Relaxed structures: amorphous SiO2/HfO2 with an oxide layer of 75% B and 25% Sc

Each slab has the added oxide between SiO2 below and HfO2 above. Learned potentials melted, quenched and relaxed it. DFT then relaxed only its middle, for up to 12 steps.

A slab (B6Hf24O108Sc2Si24), relaxed in r2SCAN:
164
Lattice="10.5 0 0 0 10.5 0 0 0 29" pbc="T T F"
O 0.076 7.246 5.312
O 2.615 6.814 5.488
O 7.717 6.801 5.841
O 3.907 4.44 5.893
O 5.443 2.107 5.979
O 6.523 4.466 6.03
O 1.752 9.341 5.954
O 3.986 0.092 6.138
O 5.176 6.732 6.13
Si 1.427 7.761 6.064
Si 9.23 7.217 6.241
Si 3.738 6.014 6.321
O 6.92 10.473 6.324
O 9.103 8.836 6.427
Si 5.208 3.607 6.456
Si 6.545 5.991 6.597
Si 5.449 0.635 6.658
Si 2.524 10.424 6.886
O 1.488 1.186 7.112
Si 8.323 10.082 7.095
O 9.348 0.839 7.297
O 10.342 3.313 7.326
O 9.539 5.99 7.285
O 1.266 7.563 7.68
Si 0.108 1.765 7.806
O 3.376 6.123 7.906
O 5.057 3.62 8.072
Si 10.142 4.735 8.106
O 6.45 5.825 8.248
O 5.37 0.556 8.278
O 2.964 9.984 8.405
O 7.96 9.428 8.521
O 1.083 5.178 8.717
Si 2.001 6.512 8.677
Si 5.653 4.68 9.135
O 9.058 4.327 9.244
Si 4.172 0.146 9.283
O 0.388 1.722 9.437
Si 8.501 8.841 9.923
O 10.04 8.289 9.954
O 1.924 7.151 10.135
O 4.753 9.356 10.09
O 6.605 3.949 10.16
O 4.559 5.352 10.155
O 8.128 1.979 10.317
Si 8.131 3.595 10.339
O 4.014 1.302 10.416
O 7.556 7.63 10.416
Si 0.532 7.449 10.932
Si 0.631 1.985 11.037
O 8.384 9.988 11.035
O 0.677 3.586 11.357
O 10.343 6.059 11.387
Si 8.454 0.984 11.562
Si 4.691 6.011 11.631
Si 4.634 8.934 11.638
O 1.911 1.342 11.726
O 3.985 7.46 11.713
O 8.624 4.119 11.786
Si 3.478 1.099 11.975
O 9.972 1.347 11.964
Si 10.133 4.623 12.043
Si 7.099 7.535 11.977
O 6.234 6.159 12.086
O 0.927 8.239 12.273
O 6.096 8.785 12.313
O 3.737 10.042 12.389
O 7.514 1.216 12.842
O 3.955 5.1 12.755
O 8.334 7.562 12.966
O 4.029 1.999 13.186
O 1.976 6.366 13.337
B 2.752 5.268 13.406
B 1.457 7.65 13.404
O 10.319 4.471 13.666
B 7.519 0.737 14.143
O 2.446 4.184 14.175
O 1.351 8.315 14.549
O 8.036 10.059 14.501
Sc 4.052 3.038 14.831
Hf 8.579 8.123 14.849
B 9.916 5.066 14.896
O 0.959 1.011 14.972
O 6.88 1.614 15.024
Sc 1.006 2.93 14.957
O 9.502 6.29 15.082
O 6.995 7.588 15.834
Hf 1.288 9.821 15.838
B 6.869 2.651 15.877
O 10.128 4.107 15.896
O 5.661 3.367 16.072
O 3.229 9.584 16.123
O 2.601 2.99 16.303
O 9.886 8.896 16.261
O 7.819 3.114 16.725
O 5.52 9.459 16.846
B 4.285 10.06 16.803
Si 6.311 8.118 17.191
O 4.173 0.717 17.515
O 8.111 0.401 17.817
O 7.947 5.461 17.85
Hf 9.539 4.07 17.93
O 0.891 5.254 17.925
O 0.8 10.311 17.85
O 5.341 7.104 17.966
Hf 2.379 3.802 18.133
Hf 6.354 4.036 18.086
O 4.291 4.633 18.113
Hf 9.39 9.464 18.114
O 7.567 8.263 18.296
O 0.475 2.688 18.378
O 5.838 2.4 19.09
O 8.218 3.15 19.146
O 2.677 7.483 19.105
O 9.855 7.775 19.276
Hf 1.082 1.024 19.432
Hf 4.364 0.985 19.436
O 2.778 2.331 19.397
Hf 4.234 6.265 19.37
Hf 7.644 1.282 19.467
Hf 1.001 6.553 19.466
Hf 8.08 6.582 19.456
O 9.644 0.188 19.916
O 9.648 5.264 19.875
O 6.235 5.378 19.867
O 2.541 5.073 19.959
O 2.672 10.382 19.986
O 6.091 10.474 19.98
O 7.893 1.149 21.592
O 0.897 1.154 21.594
O 4.387 1.153 21.594
O 0.9 6.401 21.575
O 4.383 6.402 21.576
O 7.893 6.395 21.573
O 0.895 3.872 21.787
O 4.395 3.872 21.787
O 7.895 3.867 21.778
O 0.898 9.126 21.777
O 4.393 9.126 21.777
O 7.895 9.122 21.77
Hf 2.645 4.989 22.066
Hf 6.146 4.983 22.061
Hf 9.645 4.982 22.061
Hf 2.645 10.245 22.074
Hf 6.145 10.239 22.069
Hf 9.646 10.239 22.07
Hf 0.895 2.402 23.181
Hf 4.395 2.402 23.18
Hf 7.895 2.4 23.177
Hf 0.897 7.649 23.162
Hf 7.895 7.648 23.157
Hf 4.393 7.651 23.162
O 6.145 1.104 23.547
O 9.645 1.102 23.549
O 2.643 6.356 23.54
O 6.143 6.355 23.527
O 9.646 6.352 23.529
O 2.644 1.107 23.557
O 6.148 3.548 23.599
O 9.641 3.547 23.599
O 2.645 3.551 23.6
O 2.645 8.799 23.593
O 6.147 8.795 23.588
O 9.644 8.792 23.587

A slab (B6Hf24O108Sc2Si24), relaxed in r2SCAN:
164
Lattice="10.5 0 0 0 10.5 0 0 0 29" pbc="T T F"
O 1.272 0.677 5.441
O 3.287 2.171 5.408
O 3.533 9.895 5.352
O 3.229 7.18 5.701
O 9.991 2.781 5.795
O 2.45 4.68 5.918
Si 2.821 0.724 5.955
O 9.232 0.253 6.144
O 5.011 3.895 6.095
Si 0.002 1.269 6.202
O 7.404 2.807 6.251
Si 3.462 3.5 6.314
Si 3.416 8.642 6.382
Si 2.376 6.126 6.613
Si 8.826 3.444 6.722
O 8.62 5.064 6.821
O 0.836 6.633 6.775
Si 6.089 3.212 7.099
O 1.993 8.897 7.178
O 4.726 8.61 7.315
O 7.237 9.408 7.269
Si 8.752 9.887 7.443
O 6.768 6.92 7.515
O 3.221 0.674 7.561
O 9.786 8.64 7.616
Si 0.744 7.982 7.705
O 0.48 1.343 7.761
O 5.498 1.942 7.921
O 3.233 3.182 7.914
Si 7.53 5.58 7.937
Si 6.188 8.374 7.933
O 3.021 6.167 8.127
O 6.457 4.384 8.15
O 9.069 2.975 8.264
Si 3.953 1.817 8.463
O 8.807 0.345 8.763
Si 9.789 1.639 8.822
O 1.111 7.529 9.24
O 8.046 5.768 9.463
Si 2.647 7.034 9.464
O 6.096 8.537 9.542
O 3.503 8.388 9.765
O 4.014 1.681 10.045
O 10.239 1.668 10.368
Si 4.87 8.671 10.606
Si 7.269 5.112 10.722
O 3.034 6.036 10.674
O 5.637 5.247 10.761
O 7.532 3.519 10.869
O 4.917 10.098 11.322
Si 4.503 1.147 11.509
Si 4.432 5.994 11.519
O 4.95 7.521 11.751
Si 10.067 1.234 11.934
O 7.904 5.824 12.014
O 5.845 1.909 12.093
Si 7.275 2.673 12.223
O 9.98 10.146 12.329
O 3.186 1.237 12.41
O 8.607 1.794 12.45
O 0.864 1.852 12.654
O 3.941 5.267 12.89
B 2.168 1.91 13.081
O 1.537 5.119 13.212
B 2.728 5.751 13.368
O 7.258 3.768 13.525
Si 8.159 5.213 13.491
O 9.733 4.853 13.621
O 8.83 8.169 13.843
Si 9.822 9.456 13.807
B 0.407 5.485 13.917
O 2.823 6.995 13.962
O 2.476 2.611 14.179
O 0.817 8.95 14.252
O 7.563 6.302 14.508
O 9.14 0.017 14.797
B 8.024 7.581 14.812
O 0.461 6.465 14.871
Si 1.587 7.668 14.877
B 3.345 2.224 15.199
O 4.647 2.627 15.195
B 8.871 1.16 15.461
O 9.929 2.041 15.636
Sc 6.353 3.253 15.717
O 7.644 1.484 15.995
Sc 4.211 6.218 16.013
O 7.645 8.151 15.97
O 2.81 1.398 16.13
O 8.473 4.279 16.118
O 2.892 4.95 16.115
O 2.453 7.977 16.173
Si 9.681 3.309 16.597
O 5.96 5.217 16.594
O 0.545 3.774 17.309
O 6.295 2.896 17.784
O 3.69 6.554 17.941
O 1.136 9.942 17.9
O 6.392 10.069 17.918
O 8.928 10.133 17.899
Hf 2.473 1.039 18.021
O 8.879 2.886 18.018
Hf 2.247 4.842 18.028
Hf 7.519 4.803 18.004
O 8.569 6.53 18.029
O 1.042 6.564 17.977
Hf 7.721 8.48 17.953
O 3.672 9.883 17.971
O 3.284 3.016 18.17
Hf 2.233 8.267 18.249
Hf 7.499 1.218 18.265
O 6.104 7.975 19.155
O 0.836 1.474 19.305
Hf 4.85 3.011 19.413
O 6.054 4.849 19.419
Hf 4.993 9.958 19.433
Hf 10.24 10.08 19.435
Hf 10.133 6.542 19.451
Hf 10.231 3.125 19.571
Hf 4.858 6.471 19.564
O 6.051 1.293 19.704
O 0.85 4.751 19.71
O 0.8 8.285 19.755
O 8.8 8.359 19.835
O 3.585 1.156 19.862
O 8.798 1.241 19.949
O 8.764 4.732 19.868
O 3.537 4.812 19.908
O 3.583 8.238 19.939
O 4.691 3.014 21.569
O 9.943 3.009 21.585
O 4.692 6.516 21.565
O 9.943 6.511 21.585
O 4.69 10.017 21.568
O 9.941 10.008 21.582
O 2.165 3.014 21.767
O 7.417 3.017 21.773
O 2.162 6.514 21.762
O 7.419 6.519 21.774
O 2.163 10.011 21.764
O 7.415 10.021 21.775
Hf 3.282 1.264 22.05
Hf 3.281 4.766 22.049
Hf 3.281 8.264 22.047
Hf 8.533 1.267 22.069
Hf 8.534 4.767 22.07
Hf 8.533 8.27 22.068
Hf 0.702 3.011 23.164
Hf 5.943 3.018 23.157
Hf 0.701 6.512 23.164
Hf 5.943 6.519 23.154
Hf 0.701 10.01 23.162
Hf 5.942 10.019 23.157
O 4.652 1.271 23.525
O 9.91 1.261 23.538
O 4.65 4.771 23.523
O 9.906 4.76 23.542
O 4.651 8.269 23.521
O 9.906 8.267 23.541
O 1.852 1.261 23.581
O 7.093 1.27 23.591
O 1.849 4.765 23.581
O 7.09 4.769 23.586
O 1.85 8.259 23.582
O 7.09 8.27 23.587

A slab (B6Hf24O108Sc2Si24), relaxed in r2SCAN:
164
Lattice="10.5 0 0 0 10.5 0 0 0 28" pbc="T T F"
O 6.418 1.572 5.026
O 4.098 6.416 5.027
O 6.151 4.342 5.052
O 1.29 6.825 5.071
O 8.534 3.008 5.199
O 9.166 7.465 5.171
O 7.341 9.453 5.333
O 0.769 2.7 5.598
Si 6.956 3.012 5.595
O 6.619 6.899 5.603
O 4.811 10.078 5.591
O 10.021 4.987 5.661
Si 5.498 5.743 5.659
Si 6.309 0.128 5.785
Si 10.364 6.546 5.801
Si 2.75 7.057 5.766
Si 7.791 7.989 5.886
Si 9.867 3.431 6.006
O 2.774 8.665 5.997
O 2.642 0.963 6.056
Si 3.431 10.082 6.42
Si 2.055 2.389 6.554
O 3.116 3.634 6.575
O 6.863 2.955 7.229
O 5.06 5.32 7.166
O 2.64 6.227 7.16
O 6.517 0.387 7.37
O 10.346 6.828 7.412
Si 3.524 4.917 7.519
O 8.091 8.083 7.494
O 9.66 3.035 7.581
O 3.594 10.123 8.026
O 1.585 2.335 8.112
Si 6.589 1.735 8.256
Si 9.029 7.041 8.333
O 8.13 5.674 8.507
Si 0.263 3.11 8.765
O 7.939 1.384 9.097
O 3.5 4.553 9.074
O 5.384 1.949 9.275
O 0.317 4.65 9.298
Si 3.264 9.806 9.612
O 9.739 7.126 9.805
O 6.106 4.507 9.926
Si 7.311 5.577 9.923
O 10.263 2.276 10.028
O 1.7 9.511 10.012
O 6.558 7.022 10.232
O 4.276 8.608 10.187
Si 8.973 1.349 10.311
Si 4.526 4.598 10.323
O 3.451 0.722 10.364
Si 10.08 5.609 10.43
O 9.671 10.399 10.575
Si 4.628 1.75 10.693
O 8.548 5.142 10.907
Si 5.139 7.432 10.953
O 4.293 6.029 11.067
O 4.189 3.25 11.175
Si 0.64 10.008 11.169
O 8.123 2.006 11.5
O 0.56 5.632 11.679
O 5.452 1 11.857
O 1.211 0.744 12.064
O 0.355 8.785 12.186
O 5.514 7.856 12.483
B 7.868 2.24 12.797
B 0.809 7.821 12.986
O 6.896 3.185 13.128
O 2.078 7.417 13.223
Si 5.285 0.394 13.349
O 0.516 3.102 13.317
Si 1.358 1.675 13.375
O 8.079 7.846 13.363
Sc 1.054 5.094 13.463
Si 6.55 8.359 13.648
O 6.617 9.98 13.598
O 2.869 2.067 13.749
O 4.032 9.992 13.738
O 8.564 1.641 13.782
O 10.354 7.114 13.785
B 9.004 7.226 14.107
B 6.024 3.021 14.15
O 5.41 1.731 14.343
Sc 3.294 8.352 14.546
O 0.594 0.998 14.668
O 2.628 4.612 14.79
Hf 9.624 2.708 15.032
O 5.484 3.962 14.963
O 10.198 4.756 15.027
O 5.997 7.855 15.078
O 8.713 6.607 15.309
Hf 3.664 2.822 15.441
O 1.928 9.165 15.656
B 9.782 5.828 15.751
O 7.973 3.39 15.851
B 2.864 5.393 15.903
O 2.628 6.736 15.892
Hf 1.097 0.41 16.592
O 2.546 1.699 16.576
O 10.156 1.967 16.854
O 5.154 2.283 16.851
O 10.454 6.182 16.893
O 3.356 4.699 16.981
O 10.245 9.211 16.96
O 4.911 9.313 17.021
Hf 6.502 3.832 17.112
O 5.814 5.855 17.124
Hf 6.427 7.809 17.125
Hf 1.352 7.873 17.221
Hf 6.02 0.627 17.52
O 7.475 9.65 17.506
O 7.392 1.924 18.142
O 2.058 9.741 18.094
O 8.088 7.318 18.243
O 8.125 4.375 18.273
O 2.837 7.295 18.48
Hf 9.266 2.45 18.628
Hf 4.325 5.724 18.559
Hf 9.156 9.192 18.586
Hf 9.404 5.786 18.706
Hf 3.818 9.15 18.732
O 5.322 7.582 19.006
O 10.046 0.541 19.055
O 10.49 4.055 19.13
O 5.361 4.151 19.063
O 0.052 7.614 19.077
O 5.087 0.316 19.151
O 4.019 2.285 20.763
O 9.268 2.285 20.766
O 4.019 5.788 20.763
O 9.268 5.786 20.766
O 4.019 9.285 20.763
O 9.269 9.284 20.765
O 1.296 2.283 20.966
O 6.547 2.285 20.961
O 1.296 5.782 20.964
O 6.547 5.784 20.96
O 1.297 9.283 20.963
O 6.547 9.285 20.96
Hf 5.436 0.536 21.248
Hf 5.435 4.035 21.246
Hf 5.434 7.534 21.246
Hf 0.186 0.531 21.25
Hf 0.184 4.032 21.252
Hf 0.184 7.532 21.251
Hf 2.773 9.281 22.35
Hf 8.02 9.284 22.35
Hf 2.772 2.282 22.351
Hf 8.021 2.283 22.351
Hf 2.772 5.781 22.351
Hf 8.021 5.784 22.351
O 4.069 0.534 22.72
O 9.318 0.533 22.723
O 4.067 4.034 22.719
O 9.317 4.035 22.724
O 4.068 7.535 22.722
O 9.318 7.535 22.725
O 1.627 0.531 22.776
O 6.876 0.535 22.773
O 1.627 4.032 22.779
O 6.876 4.035 22.774
O 1.628 7.532 22.775
O 6.877 7.535 22.772

A slab (B6Hf24O108Sc2Si24), relaxed in r2SCAN:
164
Lattice="10.5 0 0 0 10.5 0 0 0 29" pbc="T T F"
O 5.259 4.156 5.524
O 2.559 4.74 5.455
O 4.433 6.752 5.468
O 10.474 4.151 5.792
Si 4.066 5.213 5.902
O 2.59 8.597 5.901
O 5.955 1.586 6.009
O 5.133 9.379 5.964
O 7.864 3.404 6.202
O 10.284 9.016 6.179
Si 4.122 8.143 6.308
Si 6.244 3.152 6.389
Si 1.242 4.993 6.406
O 0.971 6.608 6.438
O 7.634 10.082 6.466
Si 6.064 0.06 6.623
Si 1.165 8.214 6.609
Si 9.262 3.897 6.867
Si 8.955 9.348 7.105
O 3.843 5.244 7.501
O 9.126 5.378 7.508
O 8.441 7.936 7.679
O 5.896 3.523 7.935
O 4.256 7.725 7.906
O 1.379 4.453 7.958
O 5.434 0.229 8.123
O 9.848 2.943 8.081
O 1.408 8.662 8.142
O 6.817 6.023 8.282
O 9.446 10.3 8.319
Si 8.358 6.497 8.359
Si 3.867 6.323 8.695
Si 6.134 4.733 8.996
Si 0.545 3.571 9.055
O 2.427 6.723 9.469
Si 6.201 0.074 9.612
Si 1.486 8.117 9.634
O 4.843 5.468 9.706
O 7.621 9.725 9.836
Si 9.305 9.684 9.799
O 8.737 6.47 9.908
O 1.322 2.476 9.969
O 10.366 8.417 10.039
O 7.301 4.266 10.097
O 10.112 4.337 10.202
O 6.308 1.584 10.288
Si 8.692 5.011 10.612
O 2.347 9.031 10.62
O 5.234 9.73 10.593
O 9.783 0.284 10.846
Si 1.461 2.196 11.605
O 2.308 0.817 11.805
Si 6.524 2.036 11.856
O 8.117 1.974 12.125
O 2.096 3.58 12.139
Si 2.478 9.722 12.068
Si 9.367 0.96 12.241
O 8.563 5.261 12.209
Si 5.391 9.746 12.207
O 0.118 1.939 12.505
O 5.7 0.811 12.661
O 8.832 7.652 12.708
O 3.928 9.406 12.73
O 5.993 3.209 12.814
O 1.696 6.212 12.843
O 6.619 8.905 12.775
B 8.838 6.342 13.094
O 1.498 8.902 13.082
Si 2.046 4.665 13.348
O 8.93 10.273 13.254
Si 8.091 8.884 13.502
Si 1.774 7.49 13.872
O 3.562 4.646 13.955
O 8.952 5.93 14.349
Sc 7.532 4.25 14.357
O 3.062 1.381 14.541
Hf 5.084 1.881 14.513
O 1.012 4.324 14.504
O 3.229 7.445 14.585
O 6.231 5.598 15.028
O 0.755 7.371 15.135
O 7.895 8.657 15.063
O 5.268 0.124 15.312
B 2.177 0.738 15.326
O 6.844 2.654 15.321
B 3.835 4.558 15.283
O 0.86 1.205 15.48
Sc 10.414 5.323 15.726
O 4.368 3.412 15.773
B 3.627 6.948 15.836
B 6.175 6.558 15.933
O 2.434 9.955 15.922
O 8.835 4.074 15.968
O 5.051 7.421 16.005
B 10.302 0.744 16.184
O 3.529 5.565 16.183
O 10.004 9.884 16.283
Hf 4.494 9.366 16.564
Hf 1.043 8.568 16.872
O 9.553 1.568 17.027
O 7.08 6.767 16.977
O 2.929 7.64 17.028
Hf 8.189 8.626 17.023
O 3.128 1.597 17.322
Hf 7.862 3.039 17.357
O 9.853 7.475 17.37
O 6.355 9.321 17.413
O 6.284 1.633 17.543
O 0.842 5.325 17.594
Hf 4.512 2.951 17.829
O 6.163 4.217 17.872
O 1.085 9.892 18.453
O 4.304 9.869 18.52
O 8.508 4.657 18.621
O 3.348 4.215 18.707
Hf 2.875 6.058 18.657
O 8.372 9.891 18.674
Hf 6.352 0.265 18.881
Hf 2.711 0.608 18.924
Hf 9.886 0.728 18.934
Hf 6.649 5.883 18.864
Hf 9.962 6.04 18.873
O 4.763 6.728 19.188
O 8.23 1.912 19.317
O 1.089 1.806 19.424
O 1.249 7.081 19.404
O 8.172 7.145 19.375
O 4.649 1.732 19.471
O 2.935 0.635 21.02
O 6.434 0.636 21.019
O 9.937 0.635 21.02
O 2.933 5.886 21.018
O 6.435 5.887 21.018
O 9.936 5.886 21.017
O 2.935 3.161 21.212
O 6.435 3.161 21.214
O 9.932 3.162 21.211
O 2.934 8.413 21.21
O 6.435 8.413 21.213
O 9.934 8.412 21.211
Hf 1.183 2.046 21.501
Hf 4.684 2.046 21.502
Hf 8.184 2.047 21.503
Hf 1.183 7.297 21.5
Hf 4.684 7.297 21.5
Hf 8.184 7.297 21.501
Hf 2.935 4.632 22.601
Hf 6.435 4.633 22.601
Hf 9.934 4.633 22.601
Hf 2.935 9.882 22.602
Hf 6.435 9.883 22.603
Hf 9.936 9.882 22.603
O 1.185 0.677 22.977
O 4.684 0.676 22.978
O 8.184 0.675 22.977
O 1.184 3.485 23.024
O 4.684 3.486 23.027
O 8.184 3.485 23.03
O 1.183 5.927 22.974
O 4.683 5.927 22.974
O 8.186 5.926 22.974
O 1.185 8.734 23.026
O 4.684 8.735 23.026
O 8.185 8.734 23.028

A slab (B6Hf24O108Sc2Si24), relaxed in r2SCAN:
164
Lattice="10.5 0 0 0 10.5 0 0 0 29" pbc="T T F"
O 8.712 0.802 5.41
O 0.924 1.578 5.525
O 3.571 0.845 5.577
O 3.072 6.178 5.566
O 9.361 3.34 5.652
O 2.744 3.464 5.666
O 6.132 10.405 5.808
O 8.337 8.736 5.851
Si 9.87 1.815 5.99
O 0.664 5.128 5.973
O 4.128 8.732 6.036
Si 2.43 1.911 6.094
O 8.807 6.131 6.061
Si 2.249 4.91 6.214
Si 7.721 10.218 6.154
Si 4.583 10.281 6.335
Si 9.651 4.77 6.396
Si 3.612 7.319 6.622
Si 8.448 7.494 6.892
O 4.711 6.505 7.5
O 9.931 1.533 7.593
O 7.008 7.413 7.586
O 2.352 7.602 7.632
O 2.51 1.845 7.721
O 2.392 4.998 7.839
O 7.852 10.403 7.766
O 4.439 0.126 7.938
O 9.295 4.494 7.968
O 9.434 7.773 8.17
O 7.606 2.42 8.262
Si 8.604 1.15 8.447
O 6.715 4.896 8.35
Si 6.062 6.389 8.361
Si 3.667 1.329 8.74
Si 7.96 3.932 8.721
Si 2.115 6.365 8.671
O 4.771 2.489 9.116
O 0.725 6.463 9.435
Si 9.997 7.49 9.633
O 3.228 6.387 9.846
O 9.158 0.855 9.921
O 5.98 6.889 9.891
O 3.004 0.587 10.026
O 10.428 8.93 10.194
O 8.277 4.156 10.335
Si 4.446 3.191 10.595
O 9.003 6.693 10.62
O 5.286 4.528 10.725
Si 9.626 10.149 10.928
O 2.918 3.546 11.088
Si 5.694 5.998 11.21
O 2.623 8.523 11.211
O 4.922 9.703 11.227
Si 3.375 10.011 11.22
Si 3.067 6.981 11.341
Si 8.482 5.389 11.408
O 8.273 9.546 11.488
O 5.01 2.098 11.641
O 0.206 0.256 11.979
O 4.544 6.773 12.047
O 7.05 5.84 12.06
O 2.083 5.912 12.112
Sc 6.545 9.391 12.244
Si 2.336 4.33 12.402
O 2.769 0.208 12.577
O 9.423 5.048 12.688
B 5.706 1.983 12.76
O 1.018 3.62 13.015
O 6.329 0.828 13.094
Si 1.273 10.466 13.157
O 8.907 2.613 13.326
Si 9.978 3.772 13.528
O 3.529 4.219 13.544
O 5.913 3.066 13.63
O 1.184 8.864 13.627
O 6.786 8.625 13.98
O 8.938 10.422 14.11
Hf 7.796 1.384 14.415
O 1.016 0.73 14.548
B 3.754 4.543 14.821
O 2.3 7.134 14.777
B 1.542 8.283 14.792
B 5.84 3.308 14.974
O 10.037 3.907 15.231
Si 7.329 8.895 15.448
O 4.994 4.302 15.461
O 2.809 5.003 15.675
B 2.111 6.167 15.708
Hf 10.116 10.286 15.685
O 6.586 2.604 15.851
O 8.878 8.653 15.882
O 6.937 10.489 15.943
O 9.274 1.712 15.987
O 1.131 8.814 16.002
B 9.651 2.994 16.193
O 6.44 7.883 16.362
O 1.193 6.293 16.698
Sc 6.019 1.14 17.44
O 9.618 3.397 17.53
O 4.54 2.763 17.797
O 4.271 6.452 17.781
O 9.503 6.585 17.846
O 10.126 9.904 17.829
Hf 0.528 8.042 17.89
O 4.927 9.938 17.935
Hf 5.386 4.625 18.014
Hf 0.386 4.962 18.092
Hf 5.723 7.995 18.101
O 7.607 1.043 18.645
O 1.935 3.933 18.59
O 6.913 3.609 18.748
O 6.662 6.161 18.652
O 2.325 8.508 18.695
O 2.253 1.016 18.975
O 7.406 8.56 19.14
O 1.21 6.406 19.234
Hf 3.25 2.659 19.346
Hf 8.578 2.841 19.332
Hf 8.838 10.076 19.345
Hf 3.147 6.606 19.437
Hf 8.396 6.718 19.433
Hf 3.492 10.067 19.376
O 4.352 4.727 19.774
O 9.552 4.718 19.788
O 4.508 8.136 19.935
O 9.86 8.259 19.873
O 4.651 1.194 19.977
O 9.779 1.276 19.968
O 3.329 2.962 21.533
O 8.584 2.98 21.532
O 3.335 6.451 21.538
O 8.587 6.479 21.531
O 3.328 9.974 21.542
O 8.581 9.969 21.54
O 0.606 2.973 21.734
O 5.858 2.971 21.72
O 0.614 6.474 21.731
O 5.86 6.467 21.722
O 0.607 9.97 21.747
O 5.853 9.972 21.736
Hf 4.737 1.222 22.022
Hf 9.994 1.223 22.025
Hf 4.738 4.717 22.016
Hf 9.994 4.726 22.018
Hf 4.745 8.217 22.02
Hf 9.994 8.22 22.029
Hf 2.078 2.969 23.121
Hf 7.322 2.975 23.113
Hf 2.077 6.465 23.123
Hf 7.328 6.471 23.113
Hf 2.079 9.969 23.13
Hf 7.325 9.973 23.12
O 3.368 1.222 23.498
O 6.175 1.228 23.545
O 8.614 1.229 23.486
O 3.367 4.708 23.492
O 6.173 4.722 23.542
O 8.614 4.73 23.483
O 3.369 8.213 23.486
O 6.178 8.219 23.544
O 8.617 8.222 23.496
O 0.927 1.223 23.555
O 0.924 4.723 23.55
O 0.929 8.215 23.56

A slab (B6Hf24O108Sc2Si24), relaxed in r2SCAN:
164
Lattice="10.5 0 0 0 10.5 0 0 0 29" pbc="T T F"
O 4.519 5.859 5.347
O 4.384 8.617 5.448
O 6.736 7.377 5.486
O 4.951 3.143 5.681
O 8.844 5.83 5.824
O 5.227 0.574 5.883
Si 5.155 7.275 5.869
O 8.979 3.137 6.023
O 2.621 10.382 6.135
O 0.638 4.596 6.28
Si 4.517 4.554 6.338
Si 8.043 7.101 6.42
Si 4.161 9.939 6.355
O 8.569 0.456 6.529
Si 9.541 4.578 6.539
O 9.036 8.365 6.482
O 1.422 2.11 6.59
Si 5.426 1.963 6.698
Si 8.461 1.982 7.045
O 3.075 4.313 7.031
Si 1.624 3.633 7.145
Si 1.598 0.597 7.171
O 6.899 2.22 7.264
Si 9.264 9.726 7.319
O 5.689 4.797 7.444
O 0.322 10.137 7.364
O 5.017 7.252 7.496
O 7.51 6.721 7.918
O 4.37 9.854 7.994
O 4.508 1.939 8.052
O 9.303 4.631 8.173
Si 6.006 6.187 8.217
O 9.339 2.092 8.426
O 2.257 0.732 8.649
O 1.1 3.578 8.698
Si 3.866 0.668 8.835
O 8.564 9.489 8.786
Si 10.008 3.449 9.058
O 5.663 6.073 9.781
O 6.851 0.138 10.217
Si 8.36 10.021 10.306
O 4.282 0.447 10.375
O 9.787 3.466 10.633
O 5.29 8.485 10.803
Si 5.53 10.076 10.934
O 9.417 0.531 10.954
Si 5.486 6.912 11.146
O 8.261 8.745 11.313
Sc 10.106 2.068 11.883
O 4.159 6.401 11.939
O 6.85 6.662 12.008
O 1.561 2.08 12.137
O 1.447 6.514 12.345
Si 8.119 7.596 12.411
O 9.583 6.848 12.477
O 5.7 10.361 12.511
B 0.365 7.292 12.643
Si 2.906 6 12.873
O 2.833 4.381 12.99
O 0.579 8.59 13.117
Si 1.874 3.12 13.301
B 5.814 0.892 13.357
O 6.941 1.698 13.456
O 0.364 3.651 13.697
O 7.74 8.111 13.907
O 4.678 1.239 14.088
O 3.067 6.665 14.352
Si 0.854 9.476 14.408
O 8.503 3.642 14.488
O 2.423 2.318 14.622
O 2.422 10.073 14.56
O 10.407 0.235 14.667
Si 3.26 0.98 14.804
Si 7.388 2.538 14.809
Si 10.009 4.004 15.048
O 6.2 9.93 15.2
Si 7.306 8.781 15.294
O 10.094 5.582 15.425
B 3.901 6.917 15.406
O 5.097 6.258 15.526
O 6.095 2.943 15.65
O 0.886 8.495 15.751
O 7.973 1.414 15.876
O 8.617 9.238 16.104
O 3.741 0.643 16.35
O 10.473 3.057 16.272
Hf 5.79 1.038 16.436
O 3.536 7.825 16.357
O 6.78 7.659 16.459
Hf 9.669 0.476 16.594
B 5.965 6.522 16.554
Hf 0.128 6.857 16.813
Hf 2.509 9.438 16.935
O 1.13 0.309 17.403
O 1.267 5.525 17.738
O 6.095 5.764 17.665
O 6.274 10.245 17.904
O 9.131 7.147 18.083
O 9.224 1.901 18.221
O 5.834 2.176 18.178
O 9.041 4.514 18.182
Hf 0.327 3.404 18.328
O 1.391 8.168 18.281
O 9.196 9.842 18.307
O 2.112 2.605 18.442
Sc 7.48 3.299 18.508
Hf 7.528 8.668 18.461
O 3.563 9.681 18.8
O 5.383 8.044 18.942
B 4.141 8.494 19.267
B 0.767 8.593 19.457
Hf 2.129 1.03 19.573
O 3.825 5.132 19.585
Hf 2.052 5.963 19.63
Hf 5.612 5.999 19.632
Hf 5.836 0.829 19.686
Hf 9.005 5.836 19.703
Hf 9.193 0.62 19.832
O 7.19 4.749 19.899
O 0.67 9.86 19.931
O 0.402 4.798 19.979
O 7.491 7.287 20.087
O 3.477 7.646 20.134
O 7.422 9.969 20.093
O 3.961 1.568 20.208
O 0.341 1.985 20.188
O 7.466 2.027 20.181
O 0.368 7.47 20.19
O 2.127 6.159 21.84
O 5.62 6.154 21.844
O 9.119 6.155 21.84
O 2.131 0.902 21.864
O 5.623 0.9 21.866
O 9.117 0.9 21.866
O 2.127 3.429 22.049
O 2.129 8.686 22.038
O 5.632 8.683 22.041
O 9.127 8.684 22.039
O 5.622 3.427 22.06
O 9.123 3.426 22.055
Hf 0.375 2.314 22.347
Hf 0.378 7.569 22.318
Hf 3.879 7.566 22.319
Hf 7.377 7.565 22.322
Hf 3.874 2.311 22.352
Hf 7.372 2.313 22.353
Hf 2.126 4.907 23.428
Hf 5.623 4.907 23.436
Hf 9.124 4.907 23.431
Hf 2.13 10.145 23.442
Hf 5.63 10.145 23.445
Hf 9.127 10.144 23.444
O 0.377 0.94 23.817
O 3.876 0.939 23.826
O 7.372 0.941 23.827
O 0.374 6.199 23.79
O 3.872 6.199 23.797
O 7.372 6.199 23.798
O 0.377 3.759 23.865
O 3.871 3.757 23.872
O 7.375 3.759 23.87
O 0.379 8.996 23.856
O 3.88 8.995 23.856
O 7.381 8.996 23.861
